Relaxed point defects in BiMg2Cu3O6 (C2/m)

Each is one defect in a periodic cell, named by the atoms that it adds and removes. Nearby atoms may have rearranged, and its site needn't be the most stable one. Unless it was free, the lattice is the bulk crystal's, which may come from another functional.

Bi in place of one O atom (Bi7Cu18Mg12O35, charge +3), loosely relaxed in r2SCAN:
72
Lattice="0 -9.5212 0 8.257 -4.7606 0.0069 -3.6634 0 11.4853" pbc="T T T"
Bi 0.017 -9.514 0.031
Bi 5.477 -9.48 0.197
O 7.583 -9.551 1.03
O 1.963 -9.465 1.02
O 1.932 -6.487 1.006
O 7.244 -6.407 1.023
O 4.668 -4.888 1.012
O 1.833 -3.183 1.019
O 7.332 -12.647 1.062
O 4.484 -11.328 1.085
Bi 4.219 -7.203 2.643
Cu 1.967 -9.425 2.838
Cu 1.675 -6.406 2.829
Cu 7.186 -6.404 2.833
Cu -0.567 -4.752 2.81
Cu 4.67 -4.579 2.828
Cu 1.859 -3.2 2.826
Cu 4.351 -11.369 2.867
Cu -0.909 -7.849 2.853
Cu 5.467 -9.381 3.536
O 1.81 -9.475 4.649
O -0.98 -4.725 4.616
O 4.545 -4.732 4.641
O 1.839 -3.116 4.634
O -0.965 -1.607 4.637
O 4.582 -11.065 4.665
O -0.92 -7.858 4.659
O 4.608 -7.905 4.658
O 1.845 -6.354 4.65
Bi 6.414 -14.244 5.747
Mg 3.637 -12.667 5.714
Mg 0.886 -7.902 5.706
Mg 0.88 -1.565 5.662
Mg 6.417 -11.099 5.765
Mg 3.645 -6.288 5.828
Bi 0.908 -4.724 5.754
Mg -1.831 -3.11 5.814
Bi 3.578 -9.52 5.902
O 5.429 -12.622 6.738
O 0.046 -9.51 6.747
O 5.566 -9.49 6.769
O 2.669 -7.809 6.812
O -0.036 -6.358 6.781
O 5.455 -6.337 6.809
O 2.792 -4.704 6.762
O -0.031 -3.083 6.764
O 2.645 -11.174 6.851
Cu 5.368 -12.689 8.541
Cu 0.05 -9.558 8.576
Cu 2.701 -7.935 8.622
Cu 0.059 -6.447 8.592
Cu 5.49 -6.325 8.636
Cu -2.681 -4.758 8.57
Cu 2.849 -4.592 8.571
Cu 0.058 -3.121 8.578
Cu 2.551 -11.146 8.682
O -2.848 -7.893 10.345
O -0.026 -9.559 10.391
O 2.801 -7.907 10.423
O 0.097 -6.48 10.43
O -2.74 -4.798 10.368
O 2.793 -4.631 10.382
O 0.055 -3.193 10.383
O -2.72 -1.608 10.446
O 2.688 -11.037 10.507
Mg -1.046 -8.002 11.115
Mg 1.978 -6.241 11.136
Mg 4.549 -11.101 11.397
Mg 4.605 -7.966 11.431
Bi -0.894 -4.789 11.42
Mg -0.879 -1.613 11.427
Mg 1.855 -12.665 11.456

Bi in place of one O atom (Bi7Cu18Mg12O35, charge -1), loosely relaxed in r2SCAN:
72
Lattice="0 -9.5212 0 8.257 -4.7606 0.0069 -3.6634 0 11.4853" pbc="T T T"
Bi -0.003 -9.503 0.223
Bi 2.725 -4.739 0.315
O 7.159 -12.444 1.04
O 4.474 -11.097 1.018
O 7.392 -9.501 1.037
O 4.417 -7.942 1.013
O 7.138 -6.562 1.047
O 1.714 -6.813 1.057
O 4.871 -4.739 1.088
O 1.724 -2.491 1.098
Bi 2.616 -9.701 2.511
Cu 7.189 -12.374 2.846
Cu 4.751 -11.297 2.839
Cu 7.352 -9.544 2.842
Cu 4.649 -7.82 2.83
Cu 1.742 -6.655 2.835
Cu 7.119 -6.673 2.845
Cu 1.767 -2.852 2.847
Cu 4.864 -4.732 2.875
Cu 0.152 -9.544 3.375
O 1.747 -9.556 4.527
O 4.769 -11.274 4.636
O 4.751 -7.814 4.622
O 1.901 -6.429 4.624
O -0.896 -4.78 4.643
O 1.906 -3.147 4.624
O -0.816 -1.629 4.645
O -0.808 -7.919 4.652
O 4.609 -4.771 4.664
Mg 3.725 -12.708 5.688
Mg 3.724 -6.37 5.674
Mg -1.761 -6.348 5.742
Bi 0.993 -4.786 5.716
Mg -1.766 -3.205 5.727
Bi -1.809 -9.535 5.794
Mg 0.997 -7.923 5.775
Mg 0.994 -1.641 5.778
Bi 3.795 -9.537 5.893
O 5.522 -12.636 6.785
O 2.728 -11.32 6.797
O 0.145 -9.54 6.77
O 2.733 -7.757 6.793
O 0.031 -6.394 6.781
O 5.523 -6.437 6.777
O 2.875 -4.783 6.761
O 0.027 -3.166 6.761
O 5.765 -9.53 6.857
Cu 5.441 -12.744 8.583
Cu 2.692 -11.233 8.587
Cu 0.032 -9.508 8.588
Cu 2.697 -7.777 8.588
Cu 5.37 -6.35 8.573
Cu 0.025 -6.217 8.602
Cu 2.947 -4.774 8.605
Cu 0.047 -3.325 8.58
Cu -2.567 -4.734 8.677
O 2.725 -11.133 10.377
O -0.147 -9.501 10.417
O -2.783 -7.913 10.366
O 2.701 -7.865 10.381
O 0.044 -6.222 10.427
O 2.861 -4.745 10.446
O 0.069 -3.247 10.396
O -2.807 -1.593 10.355
O -2.812 -4.724 10.481
Mg -0.927 -1.72 11.038
Mg -0.92 -7.765 11.119
Mg 4.588 -11.117 11.417
Bi 1.838 -9.505 11.445
Mg 4.573 -7.874 11.423
Mg 1.83 -6.275 11.407
Mg 1.841 -3.203 11.404

Bi in place of one O atom (Bi7Cu18Mg12O35, charge -3), loosely relaxed in r2SCAN:
72
Lattice="0 -9.5212 0 8.257 -4.7606 0.0069 -3.6634 0 11.4853" pbc="T T T"
Bi -0.01 -9.513 0.077
Bi 5.403 -9.485 0.106
O 2.151 -9.513 1.032
O 7.482 -9.537 1.035
O 1.798 -6.505 0.98
O 4.729 -4.908 1.011
O 1.763 -3.133 1.034
O 7.208 -12.48 1.076
O 4.48 -11.297 1.091
O 7.118 -6.626 1.086
Bi 5.35 -7.529 2.627
Cu 1.797 -9.804 2.78
Cu 7.35 -9.49 2.83
Cu 1.755 -6.375 2.766
Cu 4.741 -4.788 2.809
Cu 1.798 -3.109 2.827
Cu -0.561 -1.63 2.835
Cu 7.324 -12.519 2.855
Cu 4.563 -11.199 2.9
Cu 3.04 -8.142 3.775
O 1.789 -9.508 4.602
O -0.813 -7.853 4.643
O 1.959 -6.441 4.56
O 4.639 -4.76 4.617
O -0.93 -4.7 4.617
O 1.927 -3.093 4.613
O 4.694 -11.142 4.703
O 4.745 -7.762 4.731
O -0.781 -1.607 4.653
Mg 3.73 -12.673 5.647
Mg 1.021 -11.109 5.7
Bi -1.736 -9.48 5.734
Mg 0.976 -7.913 5.737
Mg -1.753 -6.315 5.684
Mg 3.763 -6.286 5.808
Bi 0.989 -4.755 5.827
Mg -1.712 -3.159 5.804
Bi 3.774 -9.599 6.153
O 5.53 -12.615 6.743
O 0.172 -9.522 6.745
O 3.019 -4.703 6.744
O 5.904 -9.515 6.844
O 2.674 -7.643 6.784
O -0.027 -6.509 6.814
O 5.591 -6.361 6.802
O 0.033 -3.009 6.792
O 2.679 -11.379 6.854
Cu 5.47 -12.646 8.544
Cu 2.889 -4.613 8.541
Cu 0.08 -9.558 8.554
Cu 2.691 -7.756 8.576
Cu 0.039 -6.632 8.621
Cu -2.552 -4.775 8.619
Cu 0.082 -3.003 8.595
Cu -2.684 -1.627 8.605
Cu 2.586 -11.235 8.658
O -0.112 -9.568 10.345
O -2.837 -7.836 10.338
O 2.68 -4.615 10.333
O 2.793 -7.886 10.367
O -2.86 -4.802 10.381
O 0.062 -3.102 10.387
O -2.713 -1.726 10.399
O 2.664 -11.035 10.467
O 0.115 -6.621 10.46
Mg 1.955 -6.234 11.117
Mg -1.089 -8.008 11.237
Mg 4.524 -11.096 11.438
Mg 4.571 -7.98 11.406
Bi -0.915 -4.801 11.419
Mg -0.924 -1.628 11.436
Mg 1.829 -12.66 11.478

Bi in place of one Cu atom (Bi13Cu35Mg24O72, charge +2), loosely relaxed in r2SCAN:
144
Lattice="-10.0887 4.7606 5.7358 -4.5935 4.7606 -11.4922 -7.3364 -9.5212 5.7381" pbc="T T T"
Cu -8.266 1.627 -8.622
Cu -5.515 3.122 -8.621
Cu -8.291 4.734 -8.629
O -11.05 0.021 -6.83
O -8.242 1.632 -6.806
O -10.983 3.14 -6.813
O -5.494 3.14 -6.808
O -8.296 4.767 -6.812
O -10.97 6.389 -6.811
Mg -11.911 -1.586 -5.932
Bi -9.176 0.009 -5.756
Mg -11.927 1.6 -5.784
Mg -9.184 3.172 -5.752
Mg -3.676 3.177 -5.759
Bi -11.921 4.765 -5.757
Mg -9.175 6.342 -5.751
Mg -11.917 7.925 -5.759
Mg -6.433 1.582 -5.748
Bi -6.442 4.732 -5.721
O -12.864 -3.131 -4.769
O -10.163 -1.629 -4.709
O -12.823 0.005 -4.687
O -7.315 -0.005 -4.689
O -10.14 1.618 -4.697
O -4.626 1.637 -4.698
O -12.863 3.135 -4.697
O -7.385 3.113 -4.683
O -10.047 4.756 -4.703
O -12.862 6.386 -4.702
O -15.617 7.895 -4.697
Cu -10.064 -4.79 -2.885
Cu -7.341 -3.131 -2.88
Bi -12.863 -2.062 -2.885
Cu -15.623 -1.621 -2.877
Cu -10.088 -1.62 -2.891
Cu -7.341 0.003 -2.874
Cu -12.825 0.615 -2.883
Cu -15.566 1.608 -2.879
Cu -10.137 1.614 -2.882
Cu -4.603 1.631 -2.881
Cu -7.346 3.127 -2.869
Cu -12.85 3.182 -2.881
Cu -15.608 4.77 -2.877
Cu -10.081 4.764 -2.885
Cu -12.842 6.382 -2.887
O -10.145 -4.745 -1.069
O -7.322 -3.122 -1.068
O -15.529 -1.618 -1.059
O -10.107 -1.619 -1.074
O -4.56 -1.624 -1.06
O -18.38 -0.007 -1.074
O -12.868 0.017 -1.075
O -7.388 0.002 -1.058
O -1.87 -0.013 -1.071
O -15.566 1.626 -1.064
O -10.083 1.622 -1.067
O -4.571 1.631 -1.064
O -18.339 3.132 -1.064
O -12.831 3.141 -1.066
O -7.316 3.129 -1.055
O -15.65 4.762 -1.06
O -10.134 4.76 -1.068
O -12.828 6.389 -1.073
O -12.829 -3.122 -0.995
Mg -2.762 1.571 -0.064
Bi -8.257 -4.758 -0.021
Mg -10.999 -3.18 0.044
Mg -5.503 -3.169 -0.006
Mg -8.255 -1.584 -0.01
Mg -2.752 -1.59 0
Bi -16.518 0.01 -0.006
Bi -11 0.025 0.035
Bi -5.504 -0.003 -0.007
Mg -19.265 1.578 -0.019
Mg -13.769 1.608 0.018
Mg -8.254 1.588 -0.008
Mg -16.52 3.18 -0.012
Mg -11.013 3.187 -0.014
Mg -5.508 3.169 -0.004
Bi -13.772 4.773 -0.009
Bi -8.26 4.756 -0.005
Mg -11.011 6.35 -0.024
Mg -13.779 -1.579 0.171
O -9.204 -6.382 1.022
O -6.384 -4.753 1.033
O -9.192 -3.126 1.04
O -17.441 -1.628 1.036
O -6.447 -1.624 1.047
O -20.14 -0.005 1.035
O -3.62 0.009 1.046
O -17.464 1.634 1.041
O -14.713 3.146 1.046
O -9.203 3.127 1.039
O -11.889 4.766 1.031
O -11.891 -4.767 1.051
O -14.723 -3.156 1.073
O -3.694 -3.128 1.056
O -11.937 -1.608 1.081
O -14.644 0.027 1.067
O -9.122 -0.002 1.052
O -11.958 1.646 1.06
O -6.439 1.626 1.051
Cu -9.19 -6.366 2.834
Cu -6.41 -4.73 2.845
Cu -11.923 4.747 2.848
Cu -11.943 -4.772 2.867
Cu -14.696 -3.161 2.886
Cu -9.159 -3.119 2.856
Cu -17.423 -1.627 2.851
Cu -11.901 -1.612 2.897
Cu -6.42 -1.623 2.862
Cu -14.68 0.028 2.884
Cu -9.165 -0.014 2.871
Cu -11.932 1.632 2.876
Cu -6.409 1.616 2.866
Cu -14.68 3.146 2.861
Cu -9.165 3.119 2.854
O -9.161 -6.373 4.649
O -6.372 -7.921 4.655
O -11.979 -4.764 4.684
O -14.649 -3.137 4.696
O -9.143 -3.118 4.673
O -17.405 -1.622 4.665
O -11.895 -1.632 4.71
O -14.715 0.003 4.696
O -9.207 -0.005 4.689
O -11.897 1.622 4.692
O -9.127 3.105 4.669
Bi -10.099 -4.74 5.694
Mg -15.595 -1.584 5.733
Mg -10.087 -1.579 5.747
Mg -10.086 1.576 5.739
Bi -10.073 4.725 5.704
Mg -12.848 -3.173 5.753
Bi -12.84 -0.001 5.751
O -10.993 -6.388 6.797
O -13.714 -4.773 6.789
O -16.54 -3.136 6.77
O -11.017 -3.146 6.8
O -13.785 -1.627 6.8
O -10.956 0 6.799
Cu -13.758 -4.778 8.604
Cu -16.49 -3.163 8.579
Cu -13.775 -1.614 8.613
